Relaxed surfaces of Ir5Si5Th2Na2 (P4/nmm)

Miller indices refer to the conventional cell with roughly a = 4.2 Å, c = 31.1 Å. A slab's termination, or an adsorbate's site, needn't be the most stable one. Unless it was free, the lattice is the bulk crystal's, which may come from another functional.

A (115) slab (40 Ir, 16 Na, 40 Si and 16 Th atoms), relaxed in r2SCAN+rVV10 with the first 48 atoms held:
112
Lattice="5.8736 0 0 2.9368 34.1151 0 0 0 27.2542" pbc="T T F"
Th 5.874 3.48 11.492
Si 2.937 17.126 11.492
Si 5.874 30.857 11.532
Si 1.468 0.685 11.786
Si 4.405 0.685 11.786
Na 2.937 11.019 11.833
Si 2.937 4.644 12.047
Ir 5.874 25.08 12.031
Th 2.937 31.983 12.069
Ir 4.405 29.059 12.302
Ir 7.342 29.059 12.302
Th 2.937 26.135 12.534
Si 5.874 19.358 12.556
Ir 5.874 33.037 12.572
Na 5.874 12.984 12.77
Si 4.405 23.318 12.818
Si 7.342 23.318 12.818
Si 5.874 6.877 13.112
Th 2.937 20.522 13.111
Si 5.874 27.261 13.071
Ir 4.405 17.588 13.339
Ir 7.342 17.588 13.339
Na 2.937 7.885 13.592
Ir 5.874 21.531 13.592
Ir 5.874 1.208 13.662
Na 2.937 14.854 13.662
Ir 1.468 5.15 13.915
Ir 4.405 5.15 13.915
Th 2.937 2.216 14.143
Si 5.874 15.861 14.142
Si 2.937 29.592 14.183
Si 4.405 33.536 14.436
Si 7.342 33.536 14.436
Na 5.874 9.755 14.484
Si 5.874 3.38 14.698
Ir 2.937 23.816 14.682
Th 5.874 30.719 14.72
Ir 4.405 27.795 14.952
Ir 7.342 27.795 14.952
Si 2.937 18.094 15.207
Th 5.874 24.871 15.185
Ir 2.937 31.773 15.223
Na 2.937 11.72 15.421
Si 4.405 22.054 15.469
Si 7.342 22.054 15.469
Si 2.937 25.997 15.722
Si 2.937 5.613 15.763
Th 5.874 19.258 15.762
Na 2.937 8.661 6.454
Si 5.874 8.917 7.555
Ir 5.874 3.483 8.744
Ir 1.445 7.515 8.682
Ir 4.429 7.515 8.682
Th 2.937 4.938 8.769
Na 5.874 11.723 8.752
Si 1.744 1.931 8.996
Si 4.13 1.931 8.996
Si 2.937 32.236 8.951
Si 5.874 5.789 9.352
Th 5.874 33.204 9.49
Ir 5.874 0.394 9.73
Ir 2.937 26.322 9.755
Ir 4.338 30.516 9.777
Ir 7.409 30.516 9.777
Si 4.644 24.656 9.945
Si 7.103 24.656 9.945
Th 5.874 27.665 9.908
Si 2.937 20.766 10.02
Na 2.937 14.336 10.081
Si 2.937 8.07 10.399
Si 2.937 28.611 10.358
Th 5.874 21.777 10.528
Na 5.874 16.406 10.836
Ir 4.332 19.061 10.83
Ir 7.415 19.061 10.83
Ir 2.937 23.044 10.779
Na 5.874 9.03 10.869
Ir 2.937 2.473 11.074
Ir 1.456 6.336 11.274
Ir 4.418 6.336 11.274
Ir 1.456 16.402 15.98
Ir 4.418 16.402 15.98
Ir 2.937 20.266 16.18
Ir 1.541 3.677 16.424
Ir 4.332 3.677 16.424
Na 5.874 6.333 16.418
Na 5.874 13.709 16.385
Ir 5.874 33.81 16.475
Th 5.874 0.961 16.726
Si 2.937 14.668 16.855
Si 5.874 28.243 16.896
Si 2.937 1.972 17.234
Na 2.937 8.403 17.173
Th 2.937 29.188 17.346
Si 4.166 32.197 17.309
Si 7.581 32.197 17.309
Ir 5.874 22.345 17.524
Ir 4.472 26.338 17.477
Ir 7.275 26.338 17.477
Ir 5.874 30.532 17.499
Th 2.937 23.65 17.764
Si 5.874 16.949 17.903
Si 4.13 20.807 18.258
Si 7.618 20.807 18.258
Si 5.874 24.618 18.303
Na 5.874 11.015 18.503
Th 2.937 17.8 18.485
Ir 5.874 19.256 18.51
Ir 1.445 15.223 18.572
Ir 4.429 15.223 18.572
Si 5.874 13.822 19.699
Na 2.937 14.078 20.8

A (102) slab (30 Ir, 12 Na, 30 Si and 12 Th atoms), relaxed in r2SCAN+rVV10:
84
Lattice="4.1533 0 0 0 31.8939 0 0 0 27.4271" pbc="T T F"
Si 3.115 19.119 7.593
Si 1.038 2.929 8.061
Ir 1.038 19.772 8.242
Ir 3.115 4.069 8.278
Th 1.038 27.41 8.269
Na 1.038 12.525 8.559
Th 3.115 22.026 8.709
Si 1.038 30.617 8.828
Si 3.115 6.399 8.893
Ir 3.115 29.467 8.932
Na 1.038 16.98 9.184
Si 1.038 24.335 9.189
Na 3.115 9.401 9.415
Ir 3.115 25.526 9.443
Ir 1.038 1.071 9.524
Ir 1.038 7.206 9.517
Si 3.115 2.284 9.902
Ir 3.115 19.115 10.111
Si 1.038 20.266 10.505
Si 3.115 27.691 10.488
Th 1.038 4.619 10.641
Ir 1.038 28.891 10.806
Na 3.115 14.205 11.009
Ir 1.038 22.606 10.98
Si 3.115 23.785 11.3
Th 3.115 31.286 11.34
Ir 3.115 6.991 11.454
Si 1.038 8.106 11.676
Si 3.115 17.32 11.695
Si 1.038 1.706 11.909
Th 1.038 25.971 12.01
Ir 1.038 18.453 12.071
Ir 3.115 2.919 12.254
Na 1.038 11.262 12.26
Th 3.115 20.896 12.759
Ir 3.115 28.389 12.755
Si 3.115 5.216 13.033
Si 1.038 29.652 13.104
Ir 1.038 6.419 13.405
Si 1.038 23.096 13.404
Na 1.038 15.646 13.454
Ir 1.038 0.063 13.722
Ir 3.115 24.259 13.705
Si 3.115 1.226 14.023
Na 3.115 8.676 13.973
Ir 3.115 17.903 14.023
Si 3.115 26.564 14.323
Si 1.038 19.106 14.394
Th 1.038 3.426 14.669
Ir 1.038 27.827 14.672
Na 3.115 13.06 15.167
Ir 1.038 21.403 15.174
Ir 3.115 5.869 15.356
Th 3.115 30.245 15.417
Si 3.115 22.616 15.518
Si 1.038 7.002 15.732
Si 3.115 16.216 15.751
Ir 1.038 17.331 15.973
Si 1.038 0.537 16.127
Th 1.038 24.929 16.087
Ir 3.115 1.716 16.447
Na 1.038 10.117 16.419
Ir 3.115 27.325 16.622
Th 3.115 19.703 16.786
Si 3.115 4.056 16.922
Si 1.038 28.525 16.939
Ir 1.038 5.207 17.316
Si 1.038 22.038 17.525
Ir 3.115 17.116 17.911
Ir 3.115 23.251 17.903
Na 1.038 14.921 18.012
Ir 1.038 30.69 17.984
Na 3.115 7.342 18.243
Si 3.115 31.881 18.238
Si 1.038 17.923 18.534
Ir 1.038 26.749 18.495
Si 3.115 25.599 18.599
Th 1.038 2.296 18.718
Na 3.115 11.797 18.868
Ir 1.038 20.253 19.149
Ir 3.115 4.55 19.185
Th 3.115 28.806 19.159
Si 3.115 21.392 19.366
Si 1.038 5.203 19.834

A (113) slab (40 Ir, 16 Na, 40 Si and 16 Th atoms), relaxed in r2SCAN+rVV10 with the first 43 atoms held:
112
Lattice="5.8736 0 0 2.9368 32.0288 0 0 0 26.9141" pbc="T T F"
Th 2.937 0.422 11.379
Th 2.937 22.128 11.481
Ir 5.874 1.545 11.701
Na 2.937 12.544 11.793
Ir 5.874 23.202 11.788
Ir 1.468 7.909 11.994
Ir 4.405 7.909 11.994
Ir 4.405 29.605 12.093
Ir 7.342 29.605 12.093
Ir 4.405 19.272 12.191
Ir 7.342 19.272 12.191
Ir 2.937 3.979 12.397
Na 5.874 14.637 12.392
Ir 2.937 25.637 12.485
Th 5.874 5.053 12.705
Th 5.874 26.76 12.806
Na 2.937 16.629 12.962
Si 2.937 6.293 13.059
Si 2.937 27.96 13.149
Si 5.874 17.703 13.269
Si 1.468 2.345 13.457
Si 4.405 2.345 13.457
Si 4.405 24.029 13.552
Si 7.342 24.029 13.552
Si 5.874 8.671 13.74
Si 2.937 20.081 13.95
Si 5.874 30.443 13.86
Na 2.937 9.745 14.047
Th 2.937 31.642 14.203
Th 5.874 21.321 14.304
Ir 2.937 0.737 14.524
Na 5.874 11.736 14.617
Ir 2.937 22.395 14.612
Ir 1.468 7.101 14.818
Ir 4.405 7.101 14.818
Ir 4.405 28.797 14.916
Ir 7.342 28.797 14.916
Ir 4.405 18.464 15.014
Ir 7.342 18.464 15.014
Ir 5.874 3.171 15.221
Na 2.937 13.83 15.216
Ir 5.874 24.829 15.308
Th 2.937 4.245 15.528
Na 2.935 9.09 6.79
Si 5.864 9.808 7.924
Si 4.666 25.502 8.008
Si 7.087 25.505 8.008
Si 4.426 3.892 8.075
Si 2.926 0.038 8.237
Si 2.938 21.78 8.358
Na 5.89 12.777 8.611
Th 5.896 1.178 8.66
Th 5.875 22.802 8.732
Ir 2.86 2.335 8.79
Ir 2.939 24.141 8.799
Ir 1.46 8.639 9.255
Ir 4.415 8.623 9.258
Ir 4.414 30.588 9.367
Ir 7.315 30.601 9.374
Na 2.941 15.596 9.505
Ir 4.367 20.302 9.457
Ir 7.381 20.303 9.457
Ir 5.967 4.777 9.565
Ir 5.875 26.638 9.681
Th 2.897 6.028 9.754
Na 5.874 17.674 9.931
Th 2.938 27.722 9.878
Si 5.876 7.071 10.234
Si 5.871 28.915 10.314
Si 2.937 18.642 10.388
Si 1.523 3.182 10.587
Si 4.373 3.185 10.607
Si 4.391 24.898 10.671
Si 7.358 24.898 10.671
Si 2.939 9.479 10.856
Si 2.937 31.243 11.095
Na 5.871 10.478 11.163
Si 5.873 20.887 11.179
Th 2.938 25.987 15.65
Si 5.875 5.477 15.826
Na 5.873 15.919 15.879
Si 5.869 27.161 15.925
Si 2.936 16.921 16.188
Si 1.467 1.471 16.312
Si 4.395 1.471 16.314
Si 4.349 23.201 16.425
Si 7.399 23.203 16.427
Si 2.94 7.685 16.638
Si 2.94 29.56 16.739
Si 5.873 19.324 16.765
Th 5.911 30.634 17.03
Na 5.883 8.657 17.1
Th 2.936 20.403 17.185
Ir 5.872 21.622 17.333
Ir 8.688 31.86 17.386
Na 2.94 10.768 17.494
Ir 1.513 6.01 17.56
Ir 4.386 6.028 17.563
Ir 4.354 27.791 17.64
Ir 7.381 27.786 17.64
Ir 4.412 17.799 17.777
Ir 7.334 17.8 17.777
Ir 3.044 2.224 18.123
Th 5.856 3.453 18.246
Ir 2.944 24.041 18.162
Th 5.873 25.212 18.324
Na 5.887 13.643 18.433
Si 2.958 4.527 18.648
Si 1.465 0.697 18.819
Si 2.937 26.3 18.804
Si 5.873 16.627 19.117
Na 2.936 17.235 20.222

A (100) slab (30 Ir, 12 Na, 30 Si and 12 Th atoms), relaxed in r2SCAN+rVV10 with the first 28 atoms held:
84
Lattice="4.1533 0 0 0 30.7932 0 0 0 26.0032" pbc="T T F"
Ir 1.038 0 11.963
Si 3.115 1.292 11.963
Ir 3.115 3.708 11.963
Si 1.038 4.96 11.963
Th 3.115 7.357 11.963
Ir 1.038 9.907 11.963
Si 3.115 11.12 11.963
Na 3.115 14.308 11.963
Na 3.115 18.557 11.963
Ir 1.038 20.886 11.963
Si 3.115 22.147 11.963
Ir 3.115 24.554 11.963
Si 1.038 25.833 11.963
Th 3.115 28.254 11.963
Ir 3.115 0 14.04
Th 1.038 2.539 14.04
Si 3.115 4.96 14.04
Ir 1.038 6.24 14.04
Si 1.038 8.646 14.04
Ir 3.115 9.907 14.04
Na 1.038 12.237 14.04
Na 1.038 16.485 14.04
Si 1.038 19.673 14.04
Ir 3.115 20.886 14.04
Th 1.038 23.436 14.04
Si 3.115 25.833 14.04
Ir 1.038 27.086 14.04
Si 1.038 29.502 14.04
Na 3.115 13.53 7.241
Na 3.115 19.19 7.34
Si 3.115 10.454 7.476
Si 3.115 1.026 7.628
Si 1.038 4.815 7.7
Si 3.115 22.244 7.719
Ir 3.115 24.67 7.703
Si 1.038 25.85 7.682
Ir 3.115 3.554 7.751
Th 3.115 7.328 7.835
Ir 1.038 9.585 7.945
Th 3.115 28.527 7.881
Ir 1.038 21.228 8.043
Ir 1.038 30.751 8.007
Na 1.038 16.478 9.518
Na 1.038 12.029 9.731
Th 1.038 2.428 9.785
Si 3.115 4.84 9.789
Ir 1.038 6.13 9.813
Si 1.038 19.746 9.848
Th 1.038 23.452 9.82
Si 3.115 25.821 9.816
Ir 1.038 27.088 9.78
Ir 3.115 9.753 9.934
Ir 3.115 20.903 9.941
Si 1.038 8.538 9.999
Si 1.038 29.483 9.989
Ir 3.115 30.734 9.962
Ir 1.038 0.059 16.041
Si 3.115 1.31 16.014
Si 3.115 22.255 16.005
Ir 1.038 9.89 16.062
Ir 1.038 21.041 16.07
Ir 3.115 3.705 16.223
Si 1.038 4.972 16.187
Th 3.115 7.342 16.183
Si 3.115 11.048 16.155
Ir 3.115 24.664 16.19
Si 1.038 25.953 16.214
Th 3.115 28.365 16.219
Na 3.115 18.764 16.272
Na 3.115 14.316 16.485
Ir 3.115 0.043 17.996
Ir 3.115 9.565 17.96
Th 1.038 2.267 18.122
Ir 3.115 21.208 18.058
Th 1.038 23.465 18.168
Si 3.115 4.943 18.321
Ir 1.038 6.123 18.3
Si 1.038 8.55 18.284
Si 3.115 25.978 18.303
Ir 1.038 27.239 18.252
Si 1.038 29.767 18.375
Si 1.038 20.339 18.527
Na 1.038 11.603 18.663
Na 1.038 17.263 18.762

A (101) slab (30 Ir, 12 Na, 30 Si and 12 Th atoms), relaxed in r2SCAN+rVV10 with the first 36 atoms held:
84
Lattice="4.1533 0 0 0 31.072 0 0 0 29.1813" pbc="T T F"
Si 1.038 3.944 12.167
Ir 3.115 20.005 12.237
Ir 3.115 5.212 12.338
Si 1.038 21.254 12.406
Si 3.115 7.597 12.659
Ir 1.038 23.639 12.728
Ir 1.038 8.847 12.828
Si 3.115 24.908 12.899
Na 3.115 11.155 13.139
Th 1.038 27.307 13.222
Ir 3.115 29.823 13.562
Si 1.038 0.031 13.734
Na 3.115 15.366 13.707
Ir 1.038 2.425 14.057
Si 3.115 18.525 14.133
Si 3.115 3.666 14.225
Ir 1.038 19.727 14.295
Th 1.038 6.042 14.545
Th 3.115 22.255 14.636
Ir 3.115 8.569 14.886
Si 1.038 9.771 15.048
Si 1.038 24.63 14.957
Ir 3.115 25.871 15.124
Si 3.115 28.265 15.447
Na 1.038 12.93 15.474
Ir 1.038 29.545 15.62
Th 3.115 0.99 15.959
Na 1.038 17.141 16.042
Si 1.038 3.389 16.283
Ir 3.115 19.449 16.353
Ir 3.115 4.657 16.454
Si 1.038 20.699 16.522
Si 3.115 7.042 16.775
Ir 1.038 23.084 16.844
Ir 1.038 8.292 16.944
Si 3.115 24.353 17.015
Na 1.038 19.012 7.445
Si 1.038 21.961 8.197
Ir 3.115 20.919 8.386
Ir 1.038 24.36 8.523
Si 3.115 25.526 8.661
Th 1.038 28.16 9.22
Si 1.038 0.408 9.43
Na 3.115 16.068 9.525
Ir 3.115 30.357 9.65
Ir 1.038 2.927 9.954
Si 3.115 19.204 9.97
Si 3.115 4.192 10.056
Ir 1.038 20.322 10.228
Th 1.038 6.655 10.455
Si 1.038 9.844 10.486
Th 3.115 22.846 10.461
Na 1.038 12.936 10.628
Ir 3.115 8.939 10.823
Si 1.038 25.201 10.769
Ir 3.115 26.462 10.909
Si 3.115 28.808 11.428
Ir 1.038 30.054 11.571
Th 3.115 1.508 11.736
Na 1.038 17.749 11.882
Na 3.115 10.547 17.299
Th 1.038 26.789 17.445
Ir 3.115 29.315 17.61
Si 1.038 30.56 17.754
Ir 1.038 1.834 18.272
Si 3.115 3.096 18.413
Ir 1.038 19.357 18.359
Na 3.115 15.36 18.553
Th 1.038 5.45 18.72
Si 3.115 18.452 18.695
Th 3.115 21.641 18.727
Ir 3.115 7.974 18.953
Si 1.038 24.105 19.125
Si 1.038 9.093 19.211
Ir 3.115 25.369 19.228
Ir 1.038 29.012 19.531
Na 1.038 12.229 19.656
Si 3.115 27.888 19.752
Th 3.115 0.136 19.962
Si 1.038 2.771 20.52
Ir 3.115 3.936 20.658
Ir 1.038 7.377 20.795
Si 3.115 6.336 20.984
Na 3.115 9.284 21.736

A (201) slab (50 Ir, 20 Na, 50 Si and 20 Th atoms), relaxed in r2SCAN+rVV10 with the first 52 atoms held:
140
Lattice="4.1533 0 0 0 61.7262 0 0 0 25.8332" pbc="T T F"
Th 3.115 2.044 11.016
Ir 1.038 34.073 11.094
Si 1.038 4.459 11.178
Si 3.115 35.323 11.178
Ir 3.115 5.736 11.264
Th 1.038 37.714 11.34
Si 3.115 8.138 11.426
Ir 1.038 9.396 11.511
Ir 3.115 40.259 11.511
Si 1.038 41.469 11.593
Na 3.115 11.72 11.668
Na 1.038 44.65 11.807
Na 3.115 15.959 11.954
Na 1.038 48.889 12.093
Si 3.115 19.14 12.168
Ir 1.038 20.35 12.25
Ir 3.115 51.213 12.25
Si 1.038 52.471 12.335
Th 3.115 22.894 12.422
Ir 1.038 54.872 12.497
Si 1.038 25.286 12.583
Si 3.115 56.149 12.583
Ir 3.115 26.535 12.667
Th 1.038 58.564 12.746
Si 3.115 28.946 12.83
Ir 1.038 30.234 12.917
Ir 3.115 61.097 12.917
Si 1.038 0.66 13.003
Th 3.115 32.768 13.087
Ir 1.038 3.07 13.166
Si 3.115 4.32 13.25
Si 1.038 35.183 13.25
Ir 3.115 36.46 13.336
Th 1.038 6.711 13.412
Si 3.115 38.861 13.498
Ir 3.115 9.256 13.583
Ir 1.038 40.119 13.583
Si 1.038 10.466 13.665
Na 3.115 42.443 13.74
Na 1.038 13.647 13.879
Na 3.115 46.682 14.026
Na 1.038 17.886 14.165
Si 3.115 49.863 14.24
Ir 3.115 20.21 14.322
Ir 1.038 51.073 14.322
Si 1.038 21.468 14.407
Th 3.115 53.618 14.494
Ir 1.038 23.869 14.569
Si 3.115 25.146 14.655
Si 1.038 56.009 14.655
Ir 3.115 57.259 14.739
Th 1.038 27.561 14.818
Na 3.115 17.08 7.34
Na 1.038 49.897 7.523
Si 3.115 20.141 7.739
Si 1.038 52.889 8.11
Ir 1.038 55.307 8.235
Ir 1.038 20.966 8.263
Th 3.115 23.229 8.305
Si 1.038 25.726 8.325
Si 3.115 56.487 8.303
Ir 3.115 51.857 8.358
Ir 3.115 26.996 8.459
Si 3.115 29.527 8.522
Si 1.038 0.773 8.742
Th 1.038 59.137 8.701
Ir 1.038 3.293 9.041
Ir 1.038 30.57 8.971
Th 3.115 32.806 9.018
Ir 3.115 61.387 8.998
Si 3.115 4.562 9.065
Si 1.038 10.256 9.133
Na 1.038 13.493 9.071
Si 1.038 35.435 9.059
Ir 3.115 36.617 9.136
Na 3.115 42.221 9.166
Th 1.038 7.048 9.302
Si 3.115 39.043 9.309
Ir 3.115 9.377 9.513
Ir 1.038 40.075 9.664
Na 3.115 47.075 9.736
Na 1.038 18.403 9.863
Si 3.115 50.238 10.048
Ir 3.115 20.651 10.23
Ir 1.038 51.376 10.227
Th 3.115 53.939 10.289
Si 1.038 21.864 10.388
Ir 1.038 24.285 10.359
Si 3.115 25.569 10.404
Si 1.038 56.29 10.428
Ir 3.115 57.564 10.488
Th 1.038 27.967 10.565
Ir 3.115 30.429 10.92
Si 3.115 59.939 10.855
Ir 1.038 61.195 10.921
Si 1.038 31.678 11.045
Si 3.115 59.653 14.788
Ir 3.115 30.136 14.912
Ir 1.038 60.902 14.913
Si 1.038 31.392 14.978
Th 3.115 1.639 15.268
Ir 1.038 33.768 15.345
Si 1.038 4.036 15.429
Si 3.115 7.741 15.446
Si 3.115 35.042 15.405
Ir 3.115 5.321 15.474
Th 1.038 37.392 15.545
Ir 1.038 8.954 15.603
Ir 3.115 39.956 15.606
Si 1.038 41.094 15.785
Na 3.115 11.202 15.97
Na 1.038 44.257 16.097
Ir 3.115 51.257 16.17
Ir 1.038 20.228 16.32
Th 3.115 22.558 16.531
Si 1.038 52.289 16.524
Si 3.115 19.35 16.7
Na 1.038 49.11 16.667
Ir 1.038 54.715 16.698
Na 3.115 16.113 16.762
Si 1.038 25.043 16.768
Ir 3.115 26.313 16.792
Ir 1.038 29.945 16.835
Si 3.115 55.897 16.774
Th 1.038 58.526 16.815
Ir 3.115 60.762 16.862
Si 3.115 28.832 17.091
Th 3.115 32.195 17.132
Si 1.038 0.078 17.311
Ir 1.038 2.61 17.374
Si 3.115 3.879 17.508
Th 1.038 6.376 17.528
Si 1.038 34.845 17.53
Ir 1.038 39.474 17.475
Ir 3.115 8.639 17.571
Ir 3.115 36.025 17.598
Si 3.115 38.443 17.723
Si 1.038 9.465 18.095
Na 3.115 41.435 18.31
Na 1.038 12.525 18.494

A (201) slab (50 Ir, 20 Na, 50 Si and 20 Th atoms), relaxed in r2SCAN+rVV10 with the first 58 atoms held:
140
Lattice="4.1533 0 0 0 61.7262 0 0 0 27.6264" pbc="T T F"
Na 1.038 13.926 11.668
Na 3.115 46.962 11.814
Na 1.038 18.165 11.954
Si 3.115 50.143 12.029
Ir 3.115 20.489 12.111
Ir 1.038 51.352 12.111
Si 1.038 21.747 12.195
Th 3.115 53.897 12.282
Ir 1.038 24.149 12.357
Si 3.115 25.426 12.443
Si 1.038 56.289 12.443
Ir 3.115 57.538 12.528
Th 1.038 27.841 12.606
Si 3.115 59.949 12.69
Ir 3.115 30.374 12.777
Ir 1.038 61.237 12.777
Th 3.115 2.044 12.948
Si 1.038 31.663 12.864
Ir 1.038 34.073 13.027
Si 1.038 4.459 13.111
Si 3.115 35.323 13.111
Ir 3.115 5.736 13.197
Th 1.038 37.714 13.272
Si 3.115 8.138 13.359
Ir 1.038 9.396 13.444
Ir 3.115 40.259 13.444
Si 1.038 41.469 13.525
Na 3.115 11.72 13.601
Na 1.038 44.65 13.74
Na 3.115 15.959 13.886
Na 1.038 48.889 14.026
Si 3.115 19.14 14.101
Ir 1.038 20.35 14.183
Ir 3.115 51.213 14.183
Si 1.038 52.471 14.267
Th 3.115 22.894 14.354
Ir 1.038 54.872 14.429
Si 1.038 25.286 14.515
Si 3.115 56.149 14.515
Ir 3.115 26.535 14.6
Th 1.038 58.564 14.678
Si 3.115 28.946 14.762
Ir 1.038 30.234 14.849
Ir 3.115 61.097 14.849
Si 1.038 0.66 14.936
Th 3.115 32.768 15.02
Ir 1.038 3.07 15.099
Si 3.115 4.32 15.183
Si 1.038 35.183 15.183
Th 1.038 6.711 15.344
Ir 3.115 36.46 15.269
Si 3.115 38.861 15.431
Ir 3.115 9.256 15.516
Ir 1.038 40.119 15.516
Si 1.038 10.466 15.597
Na 3.115 42.443 15.673
Na 1.038 13.647 15.812
Na 3.115 46.682 15.958
Na 1.038 19.182 7.386
Si 1.038 22.165 7.956
Ir 1.038 24.581 8.11
Ir 3.115 21.139 8.21
Si 3.115 25.753 8.169
Th 1.038 28.392 8.549
Si 1.038 31.691 8.517
Ir 3.115 30.6 8.824
Ir 1.038 34.204 8.818
Si 3.115 35.469 8.843
Si 1.038 41.104 9.003
Th 1.038 37.96 9.15
Na 1.038 44.206 9.062
Ir 3.115 40.206 9.413
Na 1.038 49.812 9.472
Na 3.115 16.424 9.653
Si 3.115 19.539 9.907
Ir 1.038 20.667 10.09
Th 3.115 23.209 10.148
Si 1.038 52.872 10.09
Si 1.038 25.566 10.3
Ir 3.115 51.801 10.312
Ir 1.038 55.305 10.256
Si 3.115 56.497 10.308
Ir 3.115 26.829 10.357
Si 1.038 0.79 10.635
Th 1.038 59.112 10.572
Si 3.115 29.203 10.719
Ir 1.038 30.454 10.775
Th 3.115 32.944 10.764
Ir 3.115 61.382 10.848
Si 1.038 35.353 10.934
Ir 1.038 3.303 10.974
Si 3.115 4.58 10.983
Ir 3.115 36.634 11.046
Si 1.038 10.249 11.081
Th 1.038 7.033 11.23
Ir 3.115 9.402 11.45
Si 3.115 39.025 11.391
Ir 1.038 40.242 11.409
Na 3.115 42.525 11.358
Ir 3.115 20.367 16.218
Si 1.038 21.584 16.235
Ir 1.038 51.207 16.177
Na 1.038 18.083 16.268
Th 3.115 53.575 16.396
Si 3.115 50.36 16.545
Ir 1.038 23.974 16.58
Si 1.038 56.028 16.644
Si 3.115 25.255 16.693
Ir 3.115 57.305 16.653
Ir 1.038 60.952 16.778
Th 1.038 27.665 16.862
Ir 3.115 30.155 16.851
Si 1.038 31.405 16.908
Si 3.115 59.818 16.992
Th 3.115 1.496 17.054
Si 1.038 4.112 17.319
Ir 1.038 8.807 17.314
Ir 1.038 33.78 17.269
Si 3.115 35.042 17.326
Ir 3.115 5.303 17.37
Si 3.115 7.736 17.536
Th 1.038 37.399 17.478
Ir 3.115 39.941 17.536
Si 1.038 41.069 17.72
Na 1.038 44.185 17.973
Na 3.115 10.796 18.154
Ir 1.038 20.402 18.214
Th 3.115 22.649 18.477
Na 3.115 16.402 18.564
Si 3.115 19.505 18.623
Si 1.038 25.14 18.783
Ir 3.115 26.404 18.808
Ir 1.038 30.008 18.802
Si 3.115 28.918 19.109
Th 3.115 32.217 19.078
Ir 1.038 39.47 19.416
Si 1.038 34.856 19.458
Ir 3.115 36.027 19.517
Si 3.115 38.444 19.67
Na 3.115 41.427 20.241
